Relaxed structures from a DFT study of gaseous Hf(OMe); name: methoxohafnium

They can include metastable forms and fragments. An ion may have rearranged or come apart. Learned potentials proposed many of the starting structures.

The neutral form of Hf(OMe) (1 C, 3 H, 1 Hf and 1 O atoms, doublet), relaxed in ωB97X-D3(BJ):
6
pbc="F F F"
Hf 0.37 -2.487 0.937
C -0.082 0.55 -0.207
O 0.111 -0.749 0.284
H -0.954 0.574 -0.866
H -0.244 1.242 0.623
H 0.799 0.87 -0.771

The cation of Hf(OMe) (1 C, 3 H, 1 Hf and 1 O atoms, charge +1, singlet), relaxed in ωB97X-D3(BJ):
6
pbc="F F F"
Hf -1.752 0.385 1.912
C 0.409 -0.09 -0.446
O -0.554 0.119 0.604
H 0.282 0.705 -1.18
H 1.402 -0.054 -0.001
H 0.215 -1.065 -0.889
